Relaxed structures: amorphous Al72Si18Ca10 oxide

A learned potential made each cell by melting and quenching, and DFT then relaxed it at 0 K.

A cell of the glass, with its volume free (Al28Ca4O60Si7), relaxed in r2SCAN+rVV10:
99
Lattice="10.443 0 0 0 10.443 0 0 0 10.443" pbc="T T T"
Al 8.672 5.654 0.171
Al 5.533 6.77 0.194
Al 7.566 2.808 0.582
Si 4.432 2.495 0.695
O 4.341 0.913 0.777
O 4.085 5.919 0.778
O 3.575 8.487 0.847
O 9.385 7.07 0.946
O 9.567 10.033 0.931
O 0.666 4.838 1.03
Al 2.553 4.901 0.977
O 5.844 3.148 1.13
O 8.485 4.229 1.276
O 3.301 3.366 1.533
Al 0.529 6.541 1.785
Al 3.881 10.01 1.772
O 5.702 7.401 1.898
Al 9.412 8.589 1.957
Al 9.441 1.124 2.053
O 7.712 1.638 2.119
O 0.14 2.408 2.192
Al 3.84 7.093 2.195
Al 9.912 4.029 2.395
O 2.23 6.095 2.441
O 5.634 9.937 2.416
O 2.394 0.172 2.479
O 0.616 8.233 2.512
O 7.899 8.501 2.731
Si 6.349 8.51 2.917
Al 6.442 0.965 3.098
Ca 2.124 2.294 3.217
Ca 5.825 4.342 3.239
O 10.033 5.754 3.155
O 9.522 0.001 3.441
O 3.426 8.43 3.373
Al 1.802 9.234 3.375
O 5.243 2.051 3.688
O 4.305 6.103 3.752
O 9.283 3.669 4.141
Al 2.612 5.742 4.18
Al 8.949 5.406 4.526
O 5.837 8.395 4.452
O 7.109 0.109 4.558
O 7.21 5.588 4.554
O 2.07 4.279 4.829
Si 8.759 10.247 4.866
O 0.752 1.913 5.039
Al 4.241 7.656 4.96
O 1.449 9.768 4.97
O 3.194 1.412 5.393
Al 4.778 2.272 5.379
O 2.502 7.023 5.394
O 8.941 8.791 5.503
Si 1.708 0.766 5.597
Al 9.619 2.651 5.613
O 5.263 3.923 5.579
Al 5.815 9.839 5.76
O 9.04 0.951 5.967
Al 6.215 5.342 6.016
O 9.479 6.068 6.14
O 4.189 9.089 6.224
O 5.076 6.683 6.337
O 5.526 1.092 6.498
O 8.187 3.341 6.511
Al 1.651 4.167 6.531
Al 9.397 7.736 6.79
O 0.059 3.635 6.907
Al 2.056 7.245 7.059
O 1.563 0.527 7.227
O 6.434 9.085 7.221
O 2.975 3.317 7.369
Al 8.998 4.701 7.353
O 0.675 8.392 7.357
O 7.234 5.396 7.496
Ca 7.491 1.63 7.62
O 1.497 5.68 7.602
Al 4.927 7.955 7.558
Ca 3.712 0.851 7.938
Si 0.867 9.839 8.175
O 3.265 7.702 8.288
O 8.667 7.813 8.342
O 9.919 0 8.686
Si 3.574 3.943 8.722
O 4.78 4.984 8.662
Al 7.243 8.66 8.693
Al 6.485 4.703 8.895
O 9.577 5.176 9.099
O 7.112 3.151 9.301
Al 0.883 5.464 9.345
O 5.715 7.869 9.258
O 1.938 9.703 9.365
O 4.145 2.615 9.498
O 7.522 10.168 9.555
O 2.343 4.446 9.669
Al 2.575 8.152 9.893
Si 8.987 0.238 9.988
O 6.933 5.778 10.264
O 1.428 6.896 10.307
O 8.97 1.771 10.44

A cell of the glass, with its volume free (Al28Ca4O60Si7), relaxed in r2SCAN+rVV10:
99
Lattice="10.5795 0 0 0 10.5795 0 0 0 10.5795" pbc="T T T"
O 6.918 2.905 0.222
O 10.069 3.447 0.182
Al 6.305 4.561 0.165
Si 3.403 8.458 0.181
O 0.734 0.39 0.27
Al 5.91 1.461 0.534
O 4.325 2.14 0.495
O 6.412 8.601 0.634
O 4.037 7.052 0.739
Al 1.176 9.354 0.725
Al 9.327 7.35 1.056
O 2.875 9.608 1.194
Ca 2.223 1.781 1.342
O 10.451 8.601 1.573
O 5.613 5.093 1.661
Al 10.331 4.241 1.797
O 9.973 5.941 1.841
Si 4.614 6.314 2.045
O 6.137 1.376 2.298
Al 6.699 8.422 2.256
O 1.304 3.752 2.395
O 8.132 7.452 2.372
O 5.384 7.443 2.963
O 3.562 5.658 3.076
O 1.922 7.622 3.088
O 9.09 4.135 3.192
Al 0.313 8.151 3.25
Al 2.586 4.241 3.423
Al 8.654 5.981 3.365
O 1.598 1.134 3.539
O 6.687 9.7 3.453
Si 5.76 0.447 3.556
Ca 6.173 3.627 3.696
O 3.737 2.983 3.779
O 4.214 0.185 3.87
O 10.282 9.541 4.036
O 9.233 1.405 4.175
O 7.026 5.772 4.155
Al 0.17 0.569 4.329
Al 3.1 1.438 4.331
O 9.916 6.967 4.337
Al 2.663 6.883 4.455
Al 9.179 3.056 4.613
Al 5.844 6.989 4.697
O 6.273 1.323 4.883
O 1.985 5.127 4.898
Ca 8.263 9.865 5.142
O 4.192 7.037 5.33
O 0.177 3.264 5.52
O 7.834 3.581 5.532
O 1.533 7.786 5.641
O 6.701 8.013 5.838
Si 10.555 7.316 5.876
O 2.708 1.67 6.089
Si 0.977 4.619 6.078
O 0.366 0.552 6.153
O 9.673 8.608 6.433
Si 6.138 1.272 6.528
O 10.534 5.783 6.451
Al 0.997 2.133 6.774
O 4.843 0.265 6.866
O 7.505 0.58 7.032
Al 7.189 3.963 7.085
O 5.953 2.693 7.224
O 6.115 5.42 7.153
Ca 3.76 8.345 7.165
Al 0.638 9.631 7.175
Al 6.912 7.094 7.299
Si 3.378 0.828 7.365
O 1.618 3.887 7.361
O 2.374 10.126 7.541
O 8.518 6.713 7.773
O 0.63 7.915 7.973
O 3.104 6.372 8.286
O 8.469 3.989 8.362
Al 4.777 5.823 8.379
Al 9.303 8.308 8.387
O 3.493 1.86 8.531
O 0.485 2.105 8.491
O 5.674 7.385 8.54
O 10.031 10.032 8.525
O 7.611 9.056 8.631
Al 7.724 0.243 8.75
Al 1.499 6.768 8.959
Al 9.04 5.711 9.139
Al 0.865 3.736 9.246
O 0.304 5.433 9.179
Al 10.371 0.861 9.504
O 4.969 4.494 9.533
O 4.216 9.078 9.527
O 8.713 1.41 9.622
Al 6.021 8.963 9.603
Al 3.802 3.08 9.718
O 6.276 0.301 9.798
O 9.369 7.401 9.94
Al 8.473 3.163 9.98
O 2.254 3.611 10.233
O 1.863 7.974 10.265
O 7.888 5.208 10.423

A cell of the glass, with its volume free (Al28Ca4O60Si7), relaxed in r2SCAN+rVV10:
99
Lattice="10.5312 0 0 0 10.5312 0 0 0 10.5312" pbc="T T T"
O 5.441 1.887 0.119
O 1.82 7.872 0.174
O 7.425 5.486 0.334
O 4.298 8.042 0.285
Al 8.689 9.523 0.349
O 10.488 9.952 0.336
O 9.334 7.817 0.433
O 9.982 4.85 0.455
Al 9.126 3.304 0.64
O 10.514 2.064 0.742
O 2.538 5.421 0.811
O 6.83 8.677 0.755
Al 5.939 5.102 1.165
Al 0.377 8.259 1.231
Al 3.308 7.076 1.335
Al 0.839 5.104 1.471
O 3.655 2.037 1.602
Si 5.308 2.141 1.852
O 6.041 3.575 2.018
O 8.521 9.949 2.113
O 5.978 0.661 2.248
O 4.9 6.224 2.158
O 0.598 6.647 2.178
Al 6.817 9.679 2.235
O 8.772 2.952 2.303
Al 0.089 2.129 2.572
O 0.746 3.85 2.669
O 2.833 7.886 2.8
O 1.423 1.09 2.864
O 0.317 8.872 2.956
Al 3.001 1.588 3.254
Al 9.653 10.018 3.531
O 4.845 2.113 3.735
Al 1.257 7.425 3.671
O 9.616 1.245 3.824
Al 8.217 2.348 3.842
O 6.241 9.218 3.826
Al 5.119 6.38 3.908
O 3.762 10.492 3.92
Al 5.512 0.462 4.209
O 2.775 3.176 4.201
Al 1.418 4.231 4.249
Al 3.383 8.833 4.193
O 6.843 6.414 4.444
O 7.113 1.241 4.64
O 1.681 5.909 4.577
O 8.714 9.081 4.774
O 8.197 3.875 4.922
O 4.789 4.95 4.899
O 4.45 7.643 4.924
Al 7.186 8.129 4.911
Al 4.355 3.197 5.118
O 1.919 8.405 5.128
O 0.307 3.565 5.425
Al 6.584 4.775 5.497
O 5.985 3.145 6.038
O 0.282 10.487 5.959
Si 9.419 4.031 6.068
O 5.226 0.515 6.186
Ca 3.086 6.509 6.333
Al 9.258 9.767 6.341
Al 6.797 1.501 6.425
O 9.472 5.601 6.402
O 3.39 2.41 6.477
Al 1.341 9.208 6.604
O 7.118 8.113 6.669
Ca 0.953 1.851 6.836
O 8.264 0.481 7.003
O 2.67 10.455 7.049
Si 3.9 0.997 7.075
O 6.501 5.538 7.12
O 10.137 8.408 7.094
O 9.141 2.971 7.237
Al 9.753 6.799 7.601
Si 6.897 6.967 7.767
O 2.091 8.076 7.838
O 6.724 1.847 8.179
Al 8.645 1.599 8.515
O 8.283 6.738 8.608
O 4.19 1.166 8.67
O 10.433 1.144 8.825
O 2.907 5.796 8.774
Ca 6.584 3.965 8.905
O 0.102 6.315 9.014
O 5.866 7.28 8.965
Al 1.663 7.004 9.16
Ca 3.147 9.534 9.265
O 5.455 9.748 9.361
Al 6.223 0.787 9.474
O 8.328 2.901 9.748
O 2.754 3.312 9.711
O 7.94 0.207 9.822
Si 3.296 4.773 9.974
Si 5.7 8.378 10.145
O 2.14 0.721 10.267
Si 0.525 0.856 10.302
Al 3.543 1.863 10.272
O 4.877 4.806 10.285
Al 8.971 6.209 10.289

A cell of the glass, with its volume free (Al28Ca4O60Si7), relaxed in r2SCAN+rVV10:
99
Lattice="10.5717 0 0 0 10.5717 0 0 0 10.5717" pbc="T T T"
O 5.394 3.938 0.042
O 10.468 1.466 0.107
Al 5.47 7.934 0.153
Al 9.697 3.071 0.619
Si 4.338 5.061 0.641
O 5.32 6.324 0.846
Al 2.611 0.777 0.922
O 9.809 5.188 0.92
Si 9.681 6.883 1.023
O 0.62 7.574 1.016
O 9.077 9.72 1.113
O 4.339 0.657 1.169
Al 7.402 9.967 1.168
O 1.396 10.025 1.255
Al 10.306 0.244 1.397
Ca 7.098 4.884 1.515
O 6.239 8.726 1.492
O 8.216 2.751 1.574
O 3.769 4.425 2.037
Si 1.554 8.502 2.007
O 0.307 3.228 2.061
O 2.458 1.889 2.219
O 3.08 8.252 2.262
O 6.976 0.536 2.452
O 9.069 6.998 2.518
O 5.879 3.031 2.583
Al 10.469 4.828 2.564
Si 7.225 2.108 2.721
Al 4.103 2.571 2.75
Ca 4.813 9.706 2.949
O 10.406 0.843 3.058
O 1.195 5.756 3.194
Al 1.112 2.27 3.43
Al 2.767 5.102 3.354
O 9.038 4.619 3.546
O 6.622 6.011 3.512
O 0.717 8.782 3.456
Al 8.299 6.187 3.914
O 4.563 1.338 3.976
O 2.82 3.397 4.064
O 7.777 2.274 4.293
Al 0.398 10.364 4.338
O 3.799 5.659 4.623
O 1.704 0.873 4.672
Al 5.509 5.767 4.792
Al 0.165 7.791 4.84
O 0.156 3.036 4.878
Al 8.923 3.477 4.957
Al 3.353 0.872 5.148
O 9.233 6.977 5.173
O 4.034 9.787 5.257
Al 3.662 3.85 5.603
O 5.456 4.134 5.727
O 1.431 7.053 5.72
O 10.336 9.412 5.693
O 8.015 4.837 5.792
Ca 6.138 1.79 5.86
O 6.09 6.664 6.19
O 3.74 2.139 6.356
O 2.249 4.433 6.518
Al 0.492 3.264 6.64
Al 9.103 6.046 6.748
O 9.236 2.921 6.844
Si 1.446 5.876 6.776
Si 4.283 9.623 6.849
O 0.019 5.047 6.892
Al 6.586 4.976 7.009
O 5.795 10.171 7.152
O 4.042 8.138 7.415
Al 9.896 9.128 7.438
O 3.104 10.517 7.523
Al 5.412 7.143 7.745
O 9.868 7.387 7.744
O 1.199 2.132 7.816
O 7.887 1.189 7.957
O 6.746 3.409 8.009
O 7.813 5.933 7.988
O 8.235 9.122 8.034
Al 3.133 1.691 8.134
O 4.965 5.475 8.121
Si 8.307 2.716 8.186
O 2.104 6.344 8.16
Al 7.058 10.327 8.399
O 0.364 9.992 8.527
O 3.564 3.397 8.615
Al 3.286 5.12 8.642
Al 8.172 7.471 8.815
O 4.905 1.402 8.974
Ca 2.283 8.617 8.952
Al 0.706 1.018 9.13
Al 5.263 3.128 9.09
O 6.333 7.749 9.13
O 9.006 3.245 9.519
O 2.375 1.003 9.771
O 4.223 9.068 10.089
O 6.708 10.456 10.13
Al 4.941 0.121 10.204
O 3.098 5.482 10.322
O 8.682 7.278 10.439

A cell of the glass, with its volume free (Al28Ca4O60Si7), relaxed in r2SCAN+rVV10:
99
Lattice="10.3828 0 0 0 10.3828 0 0 0 10.3828" pbc="T T T"
Ca 6.229 0.193 0.122
O 2.537 2.005 0.202
O 6.631 5.411 0.275
Al 6.986 7.093 0.336
O 0.931 9.428 0.328
Al 9.998 0.207 0.429
Al 4.201 8.388 0.352
Al 7.936 4.254 0.529
O 3.492 4.88 0.486
O 2.773 7.412 0.782
Al 10.217 6.129 1.102
O 5.077 1.723 1.355
Si 2.718 5.903 1.486
Al 3.36 1.426 1.58
Ca 0.909 3.104 1.596
O 1.246 5.327 1.71
O 7.435 8.008 1.738
O 4.877 8.899 1.892
Ca 5.29 4.688 1.981
O 8.757 5.658 2.019
O 2.649 10.23 1.989
O 10.248 7.719 2.129
Al 1.118 9.144 2.103
O 10.045 0.013 2.219
O 7.499 3.493 2.184
O 7.207 0.587 2.279
Al 6.362 2.082 2.508
O 2.735 2.533 2.79
O 3.481 5.811 2.94
Al 8.671 7.295 2.95
Al 6.142 8.279 3.046
Al 8.531 10.376 3.207
O 6.119 6.498 3.299
Al 3.719 9.499 3.255
O 10.161 3.661 3.426
Al 8.588 4.45 3.445
O 2.221 8.399 3.468
O 5.346 2.942 3.709
O 7.961 8.779 3.964
O 3.675 0.549 4.307
Al 3.602 2.328 4.346
O 5.105 8.991 4.332
O 8.842 1.221 4.359
O 8.483 6.127 4.403
O 0.609 6.59 4.633
Al 3.497 5.388 4.675
Si 1.723 7.697 4.844
Al 0.796 3.601 4.881
O 2.575 3.905 4.945
Al 6.621 5.952 4.878
O 7.417 4.099 4.981
O 5.075 5.032 5.365
Al 5.791 3.38 5.515
Al 4.927 0.115 5.576
O 0.731 1.978 5.562
O 2.92 6.813 5.642
Si 9.637 1.437 5.714
O 6.735 10.302 5.835
O 4.752 2.023 5.893
O 9.964 4.386 5.893
Al 9.764 6.2 5.909
Al 7.493 8.607 5.888
O 1.384 8.884 5.873
O 6.537 7.16 6.141
O 9.138 7.885 6.18
O 9.455 0.091 6.617
Al 8.34 3.969 6.624
O 8.554 2.202 6.752
Al 10.322 8.991 6.755
O 4.164 9.812 7.006
Al 7.594 0.603 7.218
O 6.576 3.712 7.282
O 0.646 6.335 7.412
Al 2.394 6.681 7.402
O 8.558 5.475 7.547
O 7.614 9.237 7.845
Ca 5.881 6.116 8.055
O 3.54 5.664 8.172
O 2.063 0.602 8.328
O 2.465 8.296 8.347
Si 3.253 9.845 8.281
O 6.42 1.231 8.355
O 10.192 8.811 8.505
Si 6.237 2.823 8.672
O 1.834 3.378 8.656
Al 9.815 5.795 8.768
Si 8.619 8.795 9.016
O 4.767 3.285 9.051
Al 3.324 4.223 9.185
Si 1.624 1.888 9.269
O 8.331 7.292 9.541
Al 1.18 8.2 9.571
O 3.985 9.838 9.742
O 7.34 3 9.839
O 0.494 6.688 9.929
O 5.588 7.728 9.897
O 0.129 1.638 9.952
O 8.506 9.948 10.149
O 9.515 4.74 10.232

A cell of the glass, with its volume free (Al28Ca4O60Si7), relaxed in r2SCAN+rVV10:
99
Lattice="10.5628 0 0 0 10.5628 0 0 0 10.5628" pbc="T T T"
O 2.901 0.078 0.347
Si 2.053 4.239 0.488
O 10.553 0.341 0.644
O 6.085 4.464 0.631
Al 7.002 1.814 0.698
O 1.555 5.76 0.673
O 7.648 0.098 0.789
O 9.224 5.933 0.93
Al 4.925 8.058 0.952
O 1.089 3.138 1.179
O 3.458 4.106 1.293
O 6.685 8.014 1.272
Al 1.684 7.321 1.411
Al 9.217 0.32 1.755
O 8.517 2.06 1.925
O 5.774 2.273 1.944
O 3.523 7.137 1.864
Al 5.047 3.953 1.958
Al 2.983 10.276 2.1
O 9.187 9.021 2.16
O 1.679 9.078 2.303
O 4.526 9.435 2.28
Si 9.694 5.904 2.437
Al 7.745 8.197 2.638
O 0.352 7.001 2.651
O 5.454 5.699 2.917
O 3.12 1.16 3
O 9.87 4.446 3.107
Ca 2.022 3.158 3.167
O 8.309 6.562 3.198
Al 0.102 8.952 3.162
Al 4.765 1.72 3.301
Al 8.703 3.109 3.316
Si 4.071 6.538 3.283
O 10.214 0.23 3.417
O 4.429 3.421 3.648
Al 6.978 5.62 3.901
Al 5.248 9.437 3.915
O 6.915 8.885 3.978
O 7.366 3.95 4.083
O 3.079 5.585 4.126
O 5.544 0.575 4.289
O 4.47 7.767 4.296
O 8.563 1.986 4.835
O 0.041 8.345 4.818
Al 10.145 1.181 4.859
O 0.588 2.588 4.929
Al 4.123 4.339 5.179
O 6.588 6.308 5.403
Ca 7.265 10.541 5.601
O 2.816 3.418 5.748
Al 7.2 3.081 5.828
Al 5.371 7.479 5.943
O 5.603 3.929 5.976
Ca 1.902 6.625 5.958
O 5.185 9.28 6.078
O 10.437 0.026 6.211
Si 1.325 3.238 6.26
Si 10.182 8.919 6.252
O 2.644 10.189 6.293
O 4.231 6.14 6.474
O 8.625 8.753 6.652
O 0.811 4.702 6.751
O 6.911 1.705 6.929
Al 6.233 5.314 6.961
O 7.761 4.283 7.091
Si 3.938 9.685 7.13
Al 1.39 0.401 7.231
O 0.694 8.273 7.254
O 1.16 2.116 7.399
O 6.284 7.268 7.57
O 3.636 8.298 7.923
Al 7.529 8.451 7.994
O 4.312 0.308 8.152
Al 4.051 6.566 8.328
O 2.252 6.273 8.375
O 5.232 5.014 8.507
Al 6.672 1.244 8.586
Al 0.812 4.953 8.57
O 7.1 10.062 8.615
Al 8.281 3.878 8.733
Al 1.16 7.597 8.815
O 1.116 10.478 8.829
O 10.363 6.476 8.949
O 9.95 3.957 8.978
O 7.557 5.445 9.43
O 1.98 3.907 9.458
O 7.761 2.394 9.558
O 8.16 8.066 9.609
Ca 0.359 2.165 9.823
Al 4.37 0.202 9.895
Si 5.943 5.414 9.936
Al 8.926 6.506 9.934
O 5.624 1.404 10.045
O 4.936 6.722 10.149
O 5.219 9.291 10.296
O 1.415 8.268 10.425
Al 7.042 9.293 10.427
Al 1.26 10.031 10.466
